Relaxed structures: Pm-3m RuAl(110) on P213 ZrOS(110)

4 cells of RuAl(110) on 1 of ZrOS(110), with [001] along [001]; the film is strained by −4.2% and −4.2% in the plane and +3.1% along its normal. The learned potential PET-MAD placed the film on the substrate, for up to three pairs of terminations. DFT then relaxed up to 6 Å on each side of the interface, with the rest of the substrate held and the rest of the film rigid, and the same atoms of each slab alone.

The interface (24 Al, 20 O, 24 Ru, 20 S and 20 Zr atoms), relaxed in r2SCAN+rVV10:
108
Lattice="5.708 0 0 0 8.0724 0 0 0 46.08" pbc="T T F"
S 5.125 6.307 7.071
S 0.274 2.587 7.564
O 2.346 5.165 7.842
Zr 4.727 0.52 8.09
O 3.213 1.991 8.382
Zr 3.85 4.045 8.402
Zr 1.07 5.971 9.113
O 0.639 8.054 9.111
Zr 1.822 1.511 9.817
O 5.167 4.804 9.779
S 3.314 7.425 9.868
S 2.386 4.021 10.511
S 5.21 2.026 11.118
O 2.308 1.268 11.832
Zr 4.704 4.633 11.825
S 0.479 6.715 11.828
Zr 3.876 0 12.401
O 3.394 6.054 12.593
O 0.54 4.036 13.083
Zr 1.022 2.018 13.275
O 5.168 0.764 13.847
S 3.327 3.367 13.847
Zr 1.832 5.482 13.847
S 2.381 0 14.516
S 5.235 6.054 15.196
Zr 4.686 0.572 15.865
S 0.473 2.687 15.865
O 2.314 5.291 15.865
Zr 3.876 4.036 16.437
O 3.394 2.018 16.629
O 0.54 0 17.119
Zr 1.022 6.054 17.311
Zr 1.832 1.446 17.883
O 5.168 4.8 17.883
S 3.327 7.404 17.883
S 2.381 4.036 18.552
S 5.235 2.018 19.233
O 2.314 1.254 19.901
Zr 4.686 4.609 19.901
S 0.473 6.723 19.901
Zr 3.876 0 20.474
O 3.394 6.054 20.665
O 0.54 4.036 21.156
Zr 1.034 2.038 21.334
O 5.183 0.769 21.885
S 3.328 3.358 21.915
Zr 1.833 5.481 21.949
S 2.379 0.013 22.634
S 5.164 6.049 23.201
Zr 4.715 0.573 23.874
S 0.51 2.671 23.915
O 2.248 5.268 23.963
Zr 3.861 4.047 24.511
O 3.554 1.993 24.802
O 0.397 8.03 25.232
Zr 0.83 5.986 25.409
Zr 1.869 1.304 25.791
O 4.992 4.834 25.954
S 3.246 7.205 26.206
S 2.132 3.979 26.555
Ru 4.733 6.192 27.95
Ru 1.961 6.128 28.088
Ru 1.851 2.169 28.201
Al 0.484 0.074 28.348
Al 3.33 0.2 28.384
Ru 4.796 2.149 28.367
Al 3.416 4.143 28.531
Al 0.431 4.213 28.496
Ru 1.908 0.122 30.409
Ru 4.761 0.141 30.439
Al 0.467 6.211 30.373
Al 3.359 6.209 30.386
Al 0.496 2.158 30.488
Al 3.318 2.162 30.475
Ru 1.91 4.219 30.485
Ru 4.772 4.189 30.544
Al 0.481 0.147 32.614
Al 3.336 0.149 32.614
Ru 1.91 2.16 32.622
Ru 4.763 2.158 32.628
Ru 1.91 6.214 32.596
Ru 4.764 6.209 32.593
Al 0.487 4.184 32.661
Al 3.334 4.184 32.658
Ru 1.909 0.148 34.799
Ru 4.763 0.148 34.799
Al 0.482 2.166 34.785
Al 3.336 2.166 34.785
Ru 1.909 4.184 34.799
Ru 4.763 4.184 34.799
Al 0.482 6.202 34.785
Al 3.336 6.202 34.785
Ru 1.909 2.163 36.937
Ru 4.763 2.163 36.937
Ru 1.909 6.199 36.937
Ru 4.763 6.199 36.937
Al 0.483 0.146 36.954
Al 3.337 0.146 36.954
Al 0.483 4.182 36.954
Al 3.337 4.182 36.954
Ru 1.912 0.145 39.105
Ru 4.766 0.145 39.105
Al 0.484 2.163 39.083
Al 3.338 2.163 39.083
Ru 1.912 4.181 39.105
Ru 4.766 4.181 39.105
Al 0.484 6.199 39.083
Al 3.338 6.199 39.083

The strained slab of Pm-3m RuAl(110) alone (24 Al and 24 Ru atoms), relaxed in r2SCAN+rVV10:
48
Lattice="5.708 0 0 0 8.0724 0 0 0 24" pbc="T T F"
Al 0.453 0.147 6.602
Al 3.307 0.148 6.602
Ru 1.88 2.166 6.597
Ru 4.735 2.166 6.597
Al 0.453 4.184 6.602
Al 3.307 4.183 6.602
Ru 1.881 6.202 6.597
Ru 4.734 6.202 6.597
Ru 1.88 0.147 8.753
Ru 4.734 0.147 8.753
Al 0.453 2.165 8.762
Al 3.307 2.165 8.761
Ru 1.88 4.183 8.753
Ru 4.734 4.183 8.753
Al 0.453 6.202 8.761
Al 3.307 6.202 8.762
Al 0.453 0.148 10.913
Al 3.307 0.148 10.913
Ru 1.88 2.166 10.909
Ru 4.734 2.166 10.909
Al 0.453 4.184 10.913
Al 3.307 4.184 10.913
Ru 1.88 6.202 10.909
Ru 4.734 6.202 10.909
Ru 1.88 0.149 13.087
Ru 4.734 0.149 13.087
Al 0.453 2.167 13.073
Al 3.307 2.167 13.073
Ru 1.88 4.185 13.087
Ru 4.734 4.185 13.087
Al 0.453 6.203 13.073
Al 3.307 6.203 13.073
Al 0.453 0.147 15.242
Al 3.307 0.147 15.242
Ru 1.88 2.165 15.225
Ru 4.734 2.165 15.225
Al 0.453 4.183 15.242
Al 3.307 4.183 15.242
Ru 1.88 6.201 15.225
Ru 4.734 6.201 15.225
Ru 1.882 0.146 17.393
Ru 4.736 0.146 17.393
Al 0.455 2.165 17.371
Al 3.309 2.165 17.371
Ru 1.882 4.183 17.393
Ru 4.736 4.183 17.393
Al 0.455 6.201 17.371
Al 3.309 6.201 17.371
